Relaxed surfaces of LiNi2F5 (Cmcm)

Miller indices refer to the conventional cell with roughly a = 3.8 Å, b = 9.8 Å, c = 10.1 Å. A slab's termination, or an adsorbate's site, needn't be the most stable one. Unless it was free, the lattice is the bulk crystal's, which may come from another functional.

A (110) slab (40 F, 8 Li and 16 Ni atoms), relaxed in r2SCAN:
64
Lattice="5.1906 0 0 0 9.8421 0 0 0 27.3712" pbc="T T F"
F 4.204 0.504 7.085
F 4.201 4.417 7.085
F 3.421 7.382 7.558
Li 3.18 2.462 7.657
Ni 2.728 5.53 7.769
Ni 2.729 9.234 7.769
F 1.861 1.151 7.913
F 1.859 3.771 7.913
F 0.957 6.078 8.357
F 0.96 8.686 8.358
Ni 0.143 0.613 8.696
Ni 0.141 4.308 8.696
Li 4.956 7.384 8.886
F 4.587 2.461 9.077
F 3.75 5.438 9.452
F 3.753 9.323 9.45
F 0.698 0.535 10.654
F 0.698 4.387 10.654
F 5.04 7.381 11.008
Li 4.695 2.46 11.188
Ni 4.288 5.54 11.357
Ni 4.288 9.223 11.357
F 3.501 1.156 11.693
F 3.501 3.765 11.695
F 2.549 6.076 12.078
F 2.548 8.686 12.077
Ni 1.747 0.617 12.371
Ni 1.747 4.304 12.371
Li 1.345 7.381 12.563
F 0.977 2.46 12.67
F 0.159 5.491 13.046
F 0.158 9.273 13.046
F 2.194 0.569 14.325
F 2.194 4.351 14.326
F 1.376 7.382 14.701
Li 1.008 2.461 14.808
Ni 0.606 5.538 15
Ni 0.606 9.225 15
F 4.995 1.156 15.294
F 4.994 3.766 15.293
F 4.042 6.078 15.676
F 4.043 8.686 15.678
Ni 3.255 0.619 16.014
Ni 3.255 4.303 16.014
Li 2.848 7.382 16.183
F 2.503 2.461 16.363
F 1.655 5.455 16.717
F 1.655 9.307 16.717
F 3.79 0.519 17.921
F 3.793 4.404 17.919
F 2.956 7.382 18.294
Li 2.587 2.458 18.486
Ni 2.212 5.534 18.675
Ni 2.21 9.229 18.675
F 1.392 1.156 19.013
F 1.395 3.764 19.014
F 0.494 6.071 19.458
F 0.492 8.691 19.459
Ni 4.814 0.608 19.603
Ni 4.816 4.312 19.602
Li 4.363 7.38 19.714
F 4.122 2.46 19.813
F 3.342 5.425 20.286
F 3.34 9.338 20.286

A (131) slab (100 F, 20 Li and 40 Ni atoms), relaxed in r2SCAN:
160
Lattice="7.6173 0 0 1.481 20.303 0 0 0 25.9085" pbc="T T F"
F 4.339 6.958 7.195
F 7.259 8.263 7.152
F 4.96 9.964 7.22
F 1.271 17.109 7.195
F 4.191 18.415 7.152
F 1.892 20.116 7.22
F 3.448 3.276 7.467
F 7.997 13.427 7.467
Ni 3.98 5.095 7.553
Ni 8.529 15.247 7.553
Li 6.48 6.813 7.885
Li 3.412 16.964 7.885
F 0.467 3.463 8.102
F 5.016 13.614 8.102
F 5.771 5.032 8.171
Ni 3.926 8.599 8.192
Ni 6.655 9.722 8.155
F 2.703 15.183 8.171
Ni 8.475 18.751 8.192
Ni 3.587 19.874 8.155
Li 7.412 1.513 8.591
Li 4.344 11.664 8.591
F 2.644 5.183 8.898
F 7.193 15.335 8.898
Ni 2.181 3.255 8.996
Ni 6.73 13.406 8.996
F 1.743 1.269 9.149
F 6.292 11.42 9.149
F 6.363 0.013 9.167
F 5.605 8.326 9.23
F 3.295 10.164 9.167
F 2.537 18.477 9.23
F 2.691 7.729 9.415
F 7.24 17.88 9.415
Ni 7.018 4.349 9.56
F 7.588 6.341 9.56
F 8.061 9.425 9.553
Ni 3.95 14.501 9.56
F 4.52 16.492 9.56
F 4.993 19.577 9.553
F 6.373 2.491 9.799
F 3.304 12.643 9.799
Li 1.872 6.243 10.177
Li 6.421 16.395 10.177
F 3.531 2.991 10.469
Ni 2.184 9.283 10.523
F 8.08 13.143 10.469
Ni 6.734 19.434 10.523
F 1.065 3.963 10.634
Ni 7.004 7.949 10.616
F 5.614 14.114 10.634
Ni 3.936 18.101 10.616
Li 2.743 0.888 11.005
Li 7.292 11.039 11.006
F 5.827 4.563 11.138
F 2.758 14.714 11.138
Ni 5.278 2.694 11.4
Ni 2.21 12.845 11.4
F 4.741 0.747 11.603
F 1.127 7.809 11.566
F 6.449 9.525 11.649
F 1.673 10.898 11.603
F 5.676 17.96 11.566
F 3.381 19.677 11.649
F 2.951 5.744 11.889
F 5.812 7.081 11.896
F 3.55 8.822 11.914
F 7.5 15.895 11.889
F 2.743 17.232 11.896
F 8.099 18.974 11.914
Ni 2.442 3.787 12.062
Ni 6.991 13.938 12.062
F 1.935 1.9 12.313
F 6.484 12.052 12.313
Li 5.021 5.527 12.478
Li 1.953 15.678 12.478
F 6.586 2.356 12.899
Ni 5.254 8.66 12.933
F 3.518 12.507 12.899
Ni 2.186 18.812 12.933
F 4.205 3.529 13.01
Ni 2.469 7.377 12.975
F 1.137 13.681 13.01
Ni 7.018 17.528 12.975
Li 5.771 0.359 13.431
Li 2.702 10.51 13.431
F 1.239 3.985 13.595
F 5.788 14.137 13.595
Ni 0.733 2.098 13.846
Ni 5.282 12.25 13.846
F 0.224 0.141 14.019
F 4.174 7.215 13.995
F 1.912 8.956 14.013
F 4.773 10.293 14.019
F 8.723 17.366 13.995
F 6.461 19.107 14.013
F 6.05 5.138 14.305
F 1.274 6.512 14.259
F 6.597 8.228 14.342
F 2.982 15.29 14.305
F 5.823 16.663 14.26
F 3.529 18.38 14.342
Ni 5.514 3.191 14.508
Ni 2.446 13.343 14.508
F 4.965 1.322 14.771
F 1.897 11.474 14.771
Li 0.432 4.997 14.903
Li 4.981 15.149 14.903
F 2.11 1.923 15.274
Ni 0.719 8.088 15.293
F 6.659 12.074 15.274
Ni 5.268 18.239 15.293
F 7.26 2.894 15.44
Ni 5.539 6.754 15.385
F 4.192 13.045 15.44
Ni 2.471 16.906 15.385
Li 5.851 9.793 15.731
Li 2.783 19.945 15.731
F 4.419 3.394 16.109
F 1.351 13.546 16.109
Ni 3.774 1.536 16.348
F 7.753 9.696 16.349
Ni 8.323 11.687 16.348
F 4.685 19.848 16.349
F 7.28 6.611 16.355
F 4.211 16.763 16.355
F 5.032 8.308 16.493
F 1.964 18.459 16.493
F 4.429 5.872 16.742
F 2.118 7.711 16.678
F 1.36 16.024 16.742
F 6.667 17.862 16.678
F 1.431 4.616 16.759
F 5.981 14.768 16.759
Ni 0.993 2.63 16.912
Ni 5.542 12.782 16.913
F 0.531 0.702 17.01
F 5.08 10.853 17.01
Li 3.379 4.372 17.317
Li 7.928 14.524 17.317
F 5.021 0.854 17.737
Ni 3.798 7.437 17.717
F 1.952 11.005 17.738
Ni 8.347 17.589 17.717
F 2.707 2.422 17.807
Ni 1.069 6.314 17.753
F 7.256 12.574 17.807
Ni 5.618 16.466 17.753
Li 1.244 9.224 18.024
Li 5.793 19.375 18.024
Ni 6.812 0.79 18.356
F 7.344 2.609 18.441
Ni 3.744 10.941 18.356
F 4.275 12.761 18.441
F 2.763 6.072 18.689
F 3.384 9.079 18.714
F 7.312 16.224 18.689
F 7.934 19.23 18.714
F 8.082 7.773 18.756
F 5.014 17.925 18.756
